Relaxed structures: Cmcm HfTe5(010) on Im-3m W(110)

2 cells of HfTe5(010) on 15 of W(110), with [100] along [1-12]; the film is strained by −0.2% and −3.1% in the plane and +0.9% along its normal. The learned potential PET-MAD placed the film on the substrate, for up to three pairs of terminations. DFT then relaxed up to 6 Å on each side of the interface, with the rest of the substrate held and the rest of the film rigid, and the same atoms of each slab alone.

The interface (8 Hf, 40 Te and 90 W atoms), relaxed in r2SCAN+rVV10:
138
Lattice="0 7.7376 0 -13.6782 0 0 0 0 40.32" pbc="T T F"
W -12.765 1.292 7.23
W -10.03 1.292 7.23
W -7.294 1.292 7.23
W -4.559 1.292 7.23
W -1.823 1.292 7.23
W -10.942 3.872 7.23
W -8.206 3.872 7.23
W -5.47 3.872 7.23
W -2.735 3.872 7.23
W 0.001 3.872 7.23
W -11.854 6.451 7.23
W -9.118 6.451 7.23
W -6.382 6.451 7.23
W -3.647 6.451 7.23
W -0.911 6.451 7.23
W -10.941 0.001 9.381
W -8.206 0.001 9.381
W -5.47 0.001 9.381
W -2.734 0.001 9.381
W 0.001 0.001 9.381
W -11.853 2.58 9.381
W -9.118 2.58 9.381
W -6.382 2.58 9.381
W -3.646 2.58 9.381
W -0.911 2.58 9.381
W -12.765 5.16 9.381
W -10.03 5.16 9.381
W -7.294 5.16 9.381
W -4.558 5.16 9.381
W -1.823 5.16 9.381
W -12.766 1.29 11.609
W -10.031 1.29 11.609
W -7.295 1.29 11.609
W -4.559 1.29 11.609
W -1.824 1.29 11.609
W -10.943 3.869 11.609
W -8.207 3.869 11.609
W -5.471 3.869 11.609
W -2.736 3.869 11.609
W 0 3.869 11.609
W -11.854 6.448 11.609
W -9.119 6.448 11.609
W -6.383 6.448 11.609
W -3.647 6.448 11.609
W -0.912 6.448 11.609
W -13.676 0 13.84
W -8.207 0.002 13.841
W -5.471 0.001 13.843
W -2.738 0.001 13.838
W -11.855 2.583 13.843
W -9.119 2.575 13.843
W -6.382 2.579 13.839
W -3.648 2.579 13.837
W -0.914 2.579 13.839
W -12.766 5.156 13.841
W -10.03 5.159 13.843
W -7.298 5.158 13.84
W -4.558 5.157 13.838
W -1.825 5.157 13.843
W -10.944 7.737 13.843
W -12.761 1.293 16.077
W -10.038 1.268 16.084
W -7.284 1.289 16.087
W -4.558 1.291 16.096
W -1.815 1.315 16.066
W -5.481 3.843 16.066
W -10.937 3.89 16.084
W -8.214 3.865 16.077
W -2.739 3.867 16.096
W -0.012 3.869 16.087
W -11.857 6.449 16.083
W -9.118 6.447 16.084
W -3.648 6.448 16.081
W -0.922 6.435 16.062
W -6.374 6.461 16.062
W -2.692 0.052 18.214
W -4.604 5.107 18.215
W -12.837 5.169 18.24
W -7.282 5.172 18.212
W -8.138 7.726 18.241
W -0.015 7.725 18.211
W -10.921 0.009 18.301
W -5.457 0.009 18.302
W -9.143 2.537 18.267
W -11.832 2.621 18.267
W -6.363 2.559 18.269
W -3.648 2.579 18.304
W -0.934 2.599 18.268
W -10.054 5.15 18.301
W -1.839 5.149 18.302
Te -3.647 6.448 20.35
Te -12.655 1.123 20.419
Te -8.322 4.035 20.418
Te -9.216 0.245 20.68
Te -11.762 4.911 20.68
Te -3.648 2.579 21.806
Hf -10.489 2.578 21.998
Te -6.014 0.564 22.491
Te -1.283 4.592 22.494
Te -1.458 0.5 22.596
Te -5.834 4.658 22.593
Hf -10.49 6.447 22.696
Te -7.988 2.458 23.695
Te -12.985 2.698 23.7
Te -7.845 6.418 23.84
Te -13.134 6.473 23.846
Hf -3.694 0.681 24.245
Hf -3.602 4.476 24.246
Te -10.667 0.84 24.465
Te -10.309 4.316 24.465
Te -5.035 2.574 25.878
Te -2.271 2.583 25.888
Te -5.035 6.443 25.878
Te -2.271 6.452 25.888
Te -11.871 2.567 28.054
Te -9.106 2.584 28.051
Te -11.871 6.436 28.054
Te -9.106 6.453 28.051
Te -3.669 0.647 29.304
Te -3.669 4.516 29.304
Hf -10.487 0.642 29.772
Hf -10.487 4.511 29.772
Te -6.179 2.589 30.006
Te -1.108 2.583 30
Te -6.179 6.458 30.006
Te -1.108 6.452 30
Te -13.035 0.65 31.268
Te -7.931 0.651 31.264
Te -13.035 4.519 31.268
Te -7.931 4.52 31.264
Hf -3.645 2.583 31.531
Hf -3.645 6.452 31.531
Te -10.507 2.573 32.006
Te -10.507 6.441 32.006
Te -5.031 0.651 33.246
Te -5.031 4.519 33.246
Te -2.268 0.648 33.254
Te -2.268 4.517 33.254

The strained slab of Cmcm HfTe5(010) alone (8 Hf and 40 Te atoms), relaxed in r2SCAN+rVV10:
48
Lattice="0 7.7376 0 -13.6782 0 0 0 0 25.6" pbc="T T F"
Te -11.886 0.646 6.494
Te -9.131 0.646 6.493
Te -11.886 4.515 6.494
Te -9.13 4.514 6.493
Te -3.629 2.578 7.763
Te -3.629 6.447 7.763
Hf -10.507 2.58 8.197
Hf -10.507 6.449 8.197
Te -6.202 0.643 8.495
Te -1.132 0.646 8.495
Te -6.202 4.512 8.496
Te -1.132 4.516 8.494
Te -13.045 2.581 9.722
Te -7.974 2.579 9.72
Te -13.045 6.45 9.723
Te -7.974 6.448 9.72
Hf -3.662 0.641 10.01
Hf -3.662 4.51 10.01
Te -10.475 0.646 10.437
Te -10.475 4.515 10.437
Te -5.044 2.57 11.708
Te -2.279 2.579 11.718
Te -5.044 6.439 11.708
Te -2.279 6.448 11.718
Te -11.88 2.564 13.884
Te -9.114 2.581 13.881
Te -11.88 6.433 13.884
Te -9.114 6.449 13.881
Te -3.678 0.644 15.134
Te -3.678 4.513 15.134
Hf -10.495 0.638 15.602
Hf -10.495 4.507 15.602
Te -6.187 2.586 15.836
Te -1.116 2.579 15.829
Te -1.116 6.448 15.829
Te -6.187 6.455 15.836
Te -13.044 0.647 17.098
Te -7.939 0.648 17.094
Te -13.044 4.516 17.098
Te -7.939 4.517 17.094
Hf -3.653 2.58 17.361
Hf -3.653 6.448 17.361
Te -10.515 2.569 17.836
Te -10.515 6.438 17.836
Te -5.039 0.647 19.076
Te -2.277 0.645 19.084
Te -5.039 4.516 19.076
Te -2.277 4.514 19.084
